Relaxed structures: Fm-3m ScS(100) on P63/mcm Ti5Si3(10-10)

6 cells of ScS(100) on 2 of Ti5Si3(10-10), with [001] along [0001]; the film is strained by −1.9% and −4.7% in the plane and +0.9% along its normal. The learned potential PET-MAD placed the film on the substrate, for up to three pairs of terminations. DFT then relaxed up to 6 Å on each side of the interface, with the rest of the substrate held and the rest of the film rigid, and the same atoms of each slab alone.

The interface (30 S, 30 Sc, 24 Si and 40 Ti atoms), relaxed in r2SCAN+rVV10:
124
Lattice="5.1035 0 0 0 14.8799 0 0 0 38.4" pbc="T T F"
Si 1.265 2.916 7.176
Si 3.837 4.53 7.177
Si 1.265 10.356 7.176
Si 3.837 11.97 7.177
Ti 3.82 1.917 7.28
Ti 1.281 5.529 7.279
Ti 3.82 9.357 7.28
Ti 1.281 12.969 7.279
Ti 1.275 0.944 8.759
Ti 3.829 6.496 8.759
Ti 1.275 8.384 8.759
Ti 3.829 13.936 8.759
Ti 0 3.72 9.328
Ti 2.552 3.721 9.32
Ti 0 11.16 9.328
Ti 2.552 11.161 9.32
Si 3.826 1.449 9.71
Si 1.276 5.991 9.709
Si 3.826 8.889 9.71
Si 1.276 13.431 9.709
Si 1.278 2.254 11.085
Si 3.828 5.185 11.086
Si 1.278 9.694 11.085
Si 3.828 12.625 11.086
Ti 0 0 11.477
Ti 2.552 0 11.477
Ti 0 7.44 11.477
Ti 2.552 7.44 11.477
Ti 3.828 2.79 11.994
Ti 1.276 4.65 11.994
Ti 3.828 10.23 11.994
Ti 1.276 12.09 11.994
Si 3.857 0.794 13.619
Ti 1.281 1.881 13.601
Ti 3.824 5.56 13.601
Si 1.247 6.646 13.618
Si 3.798 8.234 13.619
Ti 1.272 9.321 13.601
Ti 3.832 13 13.601
Si 1.306 14.087 13.619
Ti 3.776 2.773 15.229
Ti 1.328 4.669 15.23
Ti 3.879 10.213 15.229
Ti 1.224 12.109 15.23
Ti 2.644 0.113 15.79
Ti 2.461 7.33 15.789
Ti 5.013 7.552 15.789
Ti 0.092 14.769 15.79
Si 1.109 2.257 16.11
Si 3.995 5.186 16.11
Si 1.443 9.697 16.11
Si 3.66 12.626 16.111
Si 4.168 1.425 17.641
Ti 2.553 3.721 17.57
Si 0.939 6.019 17.64
Si 3.49 8.864 17.64
Ti 0 11.161 17.57
Si 1.616 13.459 17.641
Ti 0.001 3.722 18.236
Ti 2.553 11.161 18.237
Ti 1.654 1.056 18.334
Ti 3.453 6.387 18.334
Ti 0.901 8.496 18.334
Ti 4.204 13.827 18.334
Sc 4.717 1.259 20.51
Sc 2.556 3.723 20.481
Sc 0.395 6.188 20.506
Sc 2.947 8.699 20.506
Sc 0.004 11.163 20.481
Sc 2.166 13.627 20.511
S 2.184 1.236 20.714
S 0.004 3.723 20.676
S 2.927 6.211 20.716
S 0.376 8.676 20.715
S 2.556 11.163 20.676
S 4.737 13.651 20.714
Sc 2.444 1.237 23.222
S 4.992 1.247 23.245
Sc 0.004 3.724 23.217
S 2.556 3.724 23.212
S 0.121 6.201 23.245
Sc 2.67 6.211 23.224
Sc 0.118 8.677 23.224
S 2.673 8.687 23.245
S 0.005 11.164 23.212
Sc 2.557 11.164 23.217
S 2.441 13.641 23.246
Sc 4.996 13.65 23.222
Sc 0.006 1.244 25.873
S 2.558 1.244 25.873
S 0.006 3.724 25.873
Sc 2.558 3.724 25.873
Sc 0.006 6.204 25.873
S 2.558 6.204 25.873
S 0.006 8.684 25.873
Sc 2.558 8.684 25.873
Sc 0.006 11.164 25.873
S 2.558 11.164 25.873
S 0.006 13.644 25.873
Sc 2.558 13.644 25.873
S 0.003 1.238 28.423
S 2.555 3.718 28.423
S 0.003 6.198 28.423
S 2.555 8.678 28.423
S 0.003 11.158 28.423
S 2.555 13.638 28.423
Sc 2.556 1.238 28.549
Sc 0.005 3.718 28.549
Sc 2.556 6.198 28.549
Sc 0.005 8.678 28.549
Sc 2.556 11.158 28.549
Sc 0.005 13.638 28.549
Sc 0.002 1.24 30.891
Sc 2.554 3.72 30.891
Sc 0.002 6.2 30.891
Sc 2.554 8.68 30.891
Sc 0.002 11.16 30.891
Sc 2.554 13.64 30.891
S 2.554 1.24 31.273
S 0.002 3.72 31.273
S 2.554 6.2 31.273
S 0.002 8.68 31.273
S 2.554 11.16 31.273
S 0.002 13.64 31.273

The strained slab of Fm-3m ScS(100) alone (30 S and 30 Sc atoms), relaxed in r2SCAN+rVV10:
60
Lattice="5.1035 0 0 0 14.8799 0 0 0 24" pbc="T T F"
S 2.561 1.25 6.528
S 0.009 3.73 6.528
S 2.561 6.21 6.528
S 0.009 8.69 6.528
S 2.561 11.17 6.528
S 0.009 13.65 6.528
Sc 0.009 1.25 6.947
Sc 2.561 3.73 6.947
Sc 0.009 6.21 6.947
Sc 2.561 8.69 6.947
Sc 0.009 11.17 6.947
Sc 2.561 13.65 6.947
Sc 2.561 1.25 9.235
Sc 0.009 3.73 9.235
Sc 2.561 6.21 9.235
Sc 0.009 8.69 9.235
Sc 2.561 11.17 9.235
Sc 0.009 13.65 9.235
S 0.009 1.25 9.44
S 2.561 3.73 9.44
S 0.009 6.21 9.44
S 2.561 8.69 9.44
S 0.009 11.17 9.44
S 2.561 13.65 9.44
Sc 0.01 1.252 12.004
S 2.562 1.252 12.004
S 0.01 3.732 12.004
Sc 2.562 3.732 12.004
Sc 0.01 6.212 12.004
S 2.562 6.212 12.004
S 0.01 8.692 12.004
Sc 2.562 8.692 12.004
Sc 0.01 11.172 12.004
S 2.562 11.172 12.004
S 0.01 13.652 12.004
Sc 2.562 13.652 12.004
S 0.007 1.246 14.555
S 2.559 3.726 14.555
S 0.007 6.206 14.555
S 2.559 8.686 14.555
S 0.007 11.166 14.555
S 2.559 13.646 14.555
Sc 2.56 1.246 14.68
Sc 0.009 3.726 14.68
Sc 2.56 6.206 14.68
Sc 0.009 8.686 14.68
Sc 2.56 11.166 14.68
Sc 0.009 13.646 14.68
Sc 0.006 1.248 17.023
Sc 2.558 3.728 17.023
Sc 0.006 6.208 17.023
Sc 2.558 8.688 17.023
Sc 0.006 11.168 17.023
Sc 2.558 13.648 17.023
S 2.558 1.248 17.405
S 0.006 3.728 17.405
S 2.558 6.208 17.405
S 0.006 8.688 17.405
S 2.558 11.168 17.405
S 0.006 13.648 17.405

The interface (30 S, 30 Sc, 24 Si and 40 Ti atoms), relaxed in r2SCAN+rVV10:
124
Lattice="5.1035 0 0 0 14.8799 0 0 0 38.4" pbc="T T F"
Si 1.276 2.251 6.933
Si 3.826 5.204 6.932
Si 1.276 9.691 6.933
Si 3.826 12.644 6.932
Ti 0 0.006 7.301
Ti 2.55 0.009 7.304
Ti 0 7.446 7.301
Ti 2.55 7.449 7.304
Ti 3.833 2.777 7.791
Ti 1.278 4.681 7.775
Ti 3.833 10.217 7.791
Ti 1.278 12.121 7.775
Si 3.83 0.818 9.435
Si 1.274 6.625 9.434
Si 3.83 8.258 9.435
Si 1.274 14.065 9.434
Ti 1.277 1.898 9.47
Ti 3.825 5.544 9.47
Ti 1.277 9.338 9.47
Ti 3.825 12.984 9.47
Ti 1.274 4.647 11.048
Ti 1.274 12.087 11.048
Ti 3.826 2.793 11.05
Ti 3.826 10.233 11.05
Ti 0.001 0 11.578
Ti 2.552 0.001 11.577
Ti 0.001 7.44 11.578
Ti 2.552 7.441 11.577
Si 1.276 2.261 11.959
Si 3.828 5.179 11.959
Si 1.276 9.701 11.959
Si 3.828 12.619 11.959
Si 3.828 1.459 13.348
Si 1.276 5.981 13.348
Si 3.828 8.899 13.348
Si 1.276 13.421 13.348
Ti 2.556 3.739 13.761
Ti 5.099 3.739 13.761
Ti 0.004 11.14 13.761
Ti 2.547 11.141 13.761
Ti 3.828 6.507 14.227
Ti 1.276 8.372 14.226
Ti 1.276 0.941 14.279
Ti 3.828 13.939 14.281
Ti 3.828 1.906 15.845
Ti 1.276 5.643 15.813
Ti 3.828 9.234 15.813
Ti 1.276 12.97 15.844
Si 1.276 2.982 15.902
Si 3.828 11.895 15.902
Si 3.828 4.624 15.977
Si 1.276 10.253 15.977
Ti 1.276 0.913 17.315
Ti 3.828 13.96 17.318
Ti 0.017 3.663 18.113
Ti 2.536 3.663 18.113
Ti 2.569 11.209 18.113
Ti 5.088 11.209 18.113
Si 1.277 6.017 18.203
Ti 3.828 6.311 18.213
Ti 1.277 8.561 18.212
Si 3.829 8.855 18.203
Si 3.828 1.45 18.351
Si 1.276 13.423 18.352
Sc 1.278 1.171 20.135
Sc 3.83 13.696 20.138
S 1.277 3.623 20.532
S 3.829 11.244 20.534
Sc 1.277 6.152 20.77
S 3.829 6.186 20.842
S 1.277 8.681 20.842
Sc 3.829 8.714 20.77
Sc 3.829 3.614 20.88
Sc 1.277 11.252 20.88
S 3.83 1.12 21.128
S 1.278 13.746 21.128
Sc 3.829 6.189 23.449
S 1.278 1.237 23.547
Sc 1.278 3.693 23.483
S 3.829 3.713 23.487
S 1.278 6.184 23.481
Sc 1.277 8.676 23.45
S 3.829 8.681 23.481
S 1.278 11.152 23.487
Sc 3.829 11.172 23.482
S 3.829 13.628 23.547
Sc 3.829 1.228 23.63
Sc 1.278 13.637 23.63
Sc 1.278 1.233 26.155
S 3.83 1.233 26.155
S 1.278 3.713 26.155
Sc 3.83 3.713 26.155
Sc 1.278 6.193 26.155
S 3.83 6.193 26.155
S 1.278 8.673 26.155
Sc 3.83 8.673 26.155
Sc 1.278 11.153 26.155
S 3.83 11.153 26.155
S 1.278 13.633 26.155
Sc 3.83 13.633 26.155
S 1.275 1.227 28.705
S 3.827 3.707 28.705
S 1.275 6.187 28.705
S 3.827 8.666 28.705
S 1.275 11.147 28.705
S 3.827 13.627 28.705
Sc 3.829 1.226 28.831
Sc 1.277 3.706 28.831
Sc 3.829 6.186 28.831
Sc 1.277 8.666 28.831
Sc 3.829 11.146 28.831
Sc 1.277 13.626 28.831
Sc 1.274 1.229 31.173
Sc 3.826 3.709 31.173
Sc 1.274 6.189 31.173
Sc 3.826 8.669 31.173
Sc 1.274 11.149 31.173
Sc 3.826 13.629 31.173
S 3.826 1.228 31.555
S 1.274 3.708 31.555
S 3.826 6.188 31.555
S 1.274 8.668 31.555
S 3.826 11.148 31.555
S 1.274 13.628 31.555

The interface (30 S, 30 Sc, 24 Si and 40 Ti atoms), relaxed in r2SCAN+rVV10:
124
Lattice="5.1035 0 0 0 14.8799 0 0 0 38.4" pbc="T T F"
Ti 1.276 1.011 7.083
Ti 3.826 6.434 7.083
Ti 1.276 8.451 7.083
Ti 3.826 13.874 7.083
Ti 0.002 3.72 7.511
Ti 2.549 3.722 7.509
Ti 0.002 11.16 7.511
Ti 2.549 11.162 7.509
Si 3.829 1.453 7.728
Si 1.275 5.988 7.732
Si 3.829 8.893 7.728
Si 1.275 13.428 7.732
Si 1.278 2.285 9.274
Si 3.829 5.155 9.273
Si 1.278 9.725 9.274
Si 3.829 12.595 9.273
Ti 0 0.001 9.571
Ti 2.552 0 9.569
Ti 0 7.441 9.571
Ti 2.552 7.44 9.569
Ti 3.828 2.781 10.155
Ti 1.276 4.658 10.155
Ti 3.828 10.221 10.155
Ti 1.276 12.098 10.155
Si 3.828 0.802 11.741
Ti 1.276 1.86 11.741
Ti 3.828 5.58 11.741
Si 1.276 6.638 11.741
Si 3.828 8.242 11.741
Ti 1.276 9.3 11.741
Ti 3.828 13.02 11.741
Si 1.276 14.078 11.741
Ti 3.833 2.798 13.344
Ti 1.268 4.643 13.344
Ti 3.82 10.238 13.343
Ti 1.281 12.083 13.344
Ti 5.092 0.015 13.876
Ti 0.01 7.424 13.876
Ti 2.562 7.457 13.875
Ti 2.54 14.866 13.876
Si 1.299 2.257 14.269
Si 3.801 5.184 14.269
Si 1.25 9.697 14.269
Si 3.851 12.624 14.269
Si 3.791 1.456 15.639
Si 1.315 5.986 15.638
Si 3.866 8.896 15.638
Si 1.238 13.426 15.639
Ti 5.103 3.723 15.986
Ti 2.551 11.16 15.986
Ti 2.551 3.721 16.087
Ti 5.103 11.161 16.087
Ti 1.225 0.938 16.581
Ti 3.879 6.504 16.581
Ti 1.327 8.378 16.581
Ti 3.777 13.944 16.581
Ti 3.599 1.759 18.131
Ti 1.502 5.686 18.131
Ti 4.053 9.197 18.131
Ti 1.047 13.125 18.131
Si 1.092 2.97 18.187
Si 4.01 4.475 18.188
Si 1.458 10.409 18.189
Si 3.644 11.913 18.187
Sc 0.473 1.286 20.272
Sc 4.63 6.159 20.279
Sc 2.08 8.729 20.283
Sc 3.026 13.602 20.267
Sc 2.551 3.723 20.491
Sc 0 11.164 20.491
S 3.002 1.223 20.622
S 2.1 6.225 20.62
S 4.652 8.663 20.62
S 0.451 13.665 20.622
S -0.001 3.722 21.062
S 2.552 11.168 21.062
S 0.127 1.236 23.316
Sc 2.684 1.251 23.295
S 2.55 3.725 23.344
Sc 2.416 6.199 23.288
S 4.973 6.214 23.313
S 2.421 8.676 23.313
Sc 4.968 8.692 23.288
S 5.102 11.165 23.344
Sc 0.132 13.639 23.293
S 2.678 13.654 23.316
Sc 5.102 3.725 23.491
Sc 2.55 11.166 23.491
S 2.55 1.245 26
Sc 5.102 1.245 26
Sc 2.55 3.725 26
S 5.102 3.725 26
S 2.55 6.205 26
Sc 5.102 6.205 26
Sc 2.55 8.685 26
S 5.102 8.685 26
S 2.55 11.165 26
Sc 5.102 11.165 26
Sc 2.55 13.645 26
S 5.102 13.645 26
S 5.1 1.239 28.55
S 2.548 3.719 28.55
S 5.1 6.199 28.55
S 2.548 8.679 28.55
S 5.1 11.159 28.55
S 2.548 13.639 28.55
Sc 2.549 1.239 28.676
Sc 5.101 3.719 28.676
Sc 2.549 6.199 28.676
Sc 5.101 8.679 28.676
Sc 2.549 11.159 28.676
Sc 5.101 13.639 28.676
Sc 5.099 1.241 31.018
Sc 2.547 3.721 31.018
Sc 5.099 6.201 31.018
Sc 2.547 8.681 31.018
Sc 5.099 11.161 31.018
Sc 2.547 13.641 31.018
S 2.547 1.241 31.401
S 5.099 3.721 31.401
S 2.547 6.201 31.401
S 5.099 8.681 31.401
S 2.547 11.161 31.401
S 5.099 13.641 31.401
